Relaxed crystal structures

GeSi2O6 (P212121), relaxed in r2SCAN:
{"group": "P2_12_12_1", "cell": {"a": 4.922, "b": 8.382, "c": 26.546}, "sites": [["Si", "4a", -0.0108, 0.1823, 0.0267], ["Ge", "4a", -0.026, 0.7956, 0.3615], ["Si", "4a", -0.0328, 0.8282, 0.6963], ["Si", "4a", 0.1893, 0.6731, 0.135], ["Ge", "4a", 0.1894, 0.7044, 0.8069], ["Si", "4a", 0.1475, 0.8135, 0.0272], ["O", "4a", 0.1822, 0.4991, 0.8034], ["O", "4a", 0.0811, 0.7517, 0.0834], ["O", "4a", 0.168, 0.4821, 0.1316], ["O", "4a", 0.0955, 0.0019, 0.0244], ["O", "4a", 0.1156, 0.7286, 0.4174], ["O", "4a", 0.0394, 0.2215, 0.5133], ["O", "4a", 0.0914, 0.7876, 0.7506], ["O", "4a", -0.025, 0.2429, 0.317], ["O", "4a", -0.0058, 0.2798, 0.6429], ["O", "4a", 0.2126, 0.8334, 0.6554], ["O", "4a", 0.2371, 0.8045, 0.3178], ["O", "4a", 0.265, 0.6997, 0.5113]]}

K2ZrSi3O9·H2O (P212121), relaxed in r2SCAN:
{"group": "P2_12_12_1", "cell": {"a": 10.27, "b": 13.34, "c": 7.187}, "sites": [["K", "4a", 0.2184, 0.6318, 0.1335], ["K", "4a", 0.4283, 0.0778, 0.7155], ["Zr", "4a", 0.4494, 0.2078, 0.2613], ["Si", "4a", 0.177, 0.1718, -0.0006], ["Si", "4a", 0.0307, 0.0498, 0.7275], ["Si", "4a", 0.6351, 0.3344, 0.5875], ["O", "4a", 0.4196, 0.3653, 0.246], ["O", "4a", 0.3302, 0.1843, 0.0365], ["O", "4a", 0.5176, 0.0613, 0.2741], ["O", "4a", 0.5537, 0.2409, 0.5067], ["O", "4a", 0.616, 0.2299, 0.097], ["O", "4a", 0.2894, 0.1833, 0.4363], ["O", "4a", 0.0994, 0.1451, 0.1931], ["O", "4a", 0.1561, 0.075, 0.8627], ["O", "4a", 0.086, 0.0609, 0.513], ["O", "4a", 0.683, 0.0684, 0.8714], ["H", "4a", 0.7686, 0.093, 0.8295], ["H", "4a", 0.6546, 0.1193, 0.9608]]}

K2SnSi3O9·H2O (P212121), relaxed in r2SCAN:
{"group": "P2_12_12_1", "cell": {"a": 10.092, "b": 13.145, "c": 7.164}, "sites": [["K", "4a", 0.2089, 0.6333, 0.1447], ["K", "4a", 0.4328, 0.0757, 0.7085], ["Sn", "4a", 0.4549, 0.2102, 0.2603], ["Si", "4a", 0.1836, 0.1733, 0.001], ["Si", "4a", 0.0343, 0.0486, 0.7288], ["Si", "4a", 0.643, 0.3318, 0.5836], ["O", "4a", 0.4193, 0.3659, 0.2463], ["O", "4a", 0.3402, 0.1865, 0.032], ["O", "4a", 0.5192, 0.0628, 0.2745], ["O", "4a", 0.5619, 0.2365, 0.5007], ["O", "4a", 0.6221, 0.2278, 0.1005], ["O", "4a", 0.3, 0.1856, 0.4396], ["O", "4a", 0.1048, 0.1495, 0.1967], ["O", "4a", 0.1599, 0.0737, 0.8682], ["O", "4a", 0.0937, 0.0617, 0.5161], ["O", "4a", 0.681, 0.0665, 0.8717], ["H", "4a", 0.7675, 0.0919, 0.8281], ["H", "4a", 0.6534, 0.1172, 0.9641]]}

K2HfSi3O9·H2O (P212121), relaxed in r2SCAN:
{"group": "P2_12_12_1", "cell": {"a": 10.229, "b": 13.288, "c": 7.184}, "sites": [["K", "4a", 0.2166, 0.6322, 0.1364], ["K", "4a", 0.4287, 0.0777, 0.7148], ["Hf", "4a", 0.4502, 0.2083, 0.2612], ["Si", "4a", 0.1777, 0.1722, 0.0002], ["Si", "4a", 0.0318, 0.0495, 0.7279], ["Si", "4a", 0.6364, 0.3339, 0.5866], ["O", "4a", 0.4203, 0.3652, 0.2461], ["O", "4a", 0.3313, 0.1855, 0.0374], ["O", "4a", 0.5168, 0.0621, 0.2738], ["O", "4a", 0.5549, 0.2404, 0.5044], ["O", "4a", 0.6159, 0.2296, 0.0975], ["O", "4a", 0.2913, 0.1841, 0.4356], ["O", "4a", 0.0994, 0.146, 0.1941], ["O", "4a", 0.1571, 0.0747, 0.8644], ["O", "4a", 0.0881, 0.0608, 0.5139], ["O", "4a", 0.683, 0.0682, 0.8715], ["H", "4a", 0.7688, 0.093, 0.8293], ["H", "4a", 0.6545, 0.1192, 0.9612]]}

PON (P212121), relaxed in r2SCAN:
{"group": "P2_12_12_1", "cell": {"a": 4.863, "b": 7.723, "c": 24.897}, "sites": [["P", "4a", 0.0495, 0.1944, 0.0252], ["P", "4a", -0.0733, 0.7946, 0.3598], ["P", "4a", -0.0725, 0.8221, 0.6903], ["P", "4a", 0.0217, 0.6828, 0.1409], ["P", "4a", 0.0247, 0.7128, 0.8068], ["P", "4a", 0.1466, 0.8061, 0.0254], ["O", "4a", 0.147, 0.5219, 0.8021], ["O", "4a", 0.0136, 0.7538, 0.081], ["O", "4a", 0.1465, 0.4947, 0.1322], ["O", "4a", 0.1852, 0.0098, 0.0332], ["O", "4a", 0.0609, 0.7434, 0.4161], ["N", "4a", 0.0587, 0.2713, 0.5215], ["O", "4a", 0.0644, 0.7729, 0.746], ["N", "4a", 0.285, 0.1711, 0.3418], ["N", "4a", 0.2849, 0.2069, 0.6775], ["N", "4a", 0.1501, 0.8058, 0.6455], ["N", "4a", 0.1505, 0.7777, 0.3153], ["N", "4a", 0.213, 0.6765, 0.5107]]}

K2SnSi3O9·H2O (P21/c), relaxed in r2SCAN:
{"group": "P2_1/c", "cell": {"a": 6.503, "b": 11.546, "c": 12.979, "beta": 104.65}, "sites": [["K", "4e", 0.8131, 0.1296, 0.0964], ["K", "4e", 0.1498, 0.4981, 0.1348], ["Sn", "4e", 0.5964, 0.7619, 0.2086], ["Si", "4e", 0.0701, 0.7975, 0.1553], ["Si", "4e", 0.3436, 0.0125, 0.1634], ["Si", "4e", 0.305, 0.2311, 0.0273], ["O", "4e", 0.283, 0.7232, 0.2004], ["O", "4e", 0.9166, 0.7914, 0.234], ["O", "4e", 0.1284, 0.9321, 0.1323], ["O", "4e", 0.055, 0.2533, 0.9632], ["O", "4e", 0.5547, 0.9358, 0.1803], ["O", "4e", 0.4617, 0.2637, 0.9531], ["O", "4e", 0.3285, 0.0926, 0.0573], ["O", "4e", 0.3351, 0.09, 0.2653], ["O", "4e", 0.3647, 0.3043, 0.1348], ["O", "4e", 0.731, 0.4555, 0.0522], ["H", "4e", 0.6273, 0.3948, 0.025], ["H", "4e", 0.6765, 0.4977, 0.1045]]}

K2SnSi3O9·H2O (P21/c), relaxed in r2SCAN:
{"group": "P2_1/c", "cell": {"a": 7.242, "b": 10.161, "c": 13.133, "beta": 91.68}, "sites": [["K", "4e", 0.3148, 0.5419, 0.1304], ["K", "4e", 0.7225, 0.1797, 0.093], ["Sn", "4e", 0.257, 0.2043, 0.2104], ["Si", "4e", 0.0085, 0.9273, 0.1752], ["Si", "4e", 0.7216, 0.7875, 0.0501], ["Si", "4e", 0.5796, 0.3978, 0.3274], ["O", "4e", 0.2554, 0.1704, 0.3664], ["O", "4e", 0.0353, 0.0835, 0.1896], ["O", "4e", 0.2662, 0.2671, 0.0631], ["O", "4e", 0.4884, 0.3186, 0.233], ["O", "4e", 0.0869, 0.3648, 0.226], ["O", "4e", 0.4396, 0.0539, 0.1901], ["O", "4e", 0.2046, 0.853, 0.154], ["O", "4e", 0.8733, 0.9041, 0.0745], ["O", "4e", 0.5173, 0.855, 0.0659], ["O", "4e", 0.829, 0.4302, 0.0631], ["H", "4e", 0.8005, 0.5188, 0.0894], ["H", "4e", 0.9373, 0.4046, 0.1041]]}
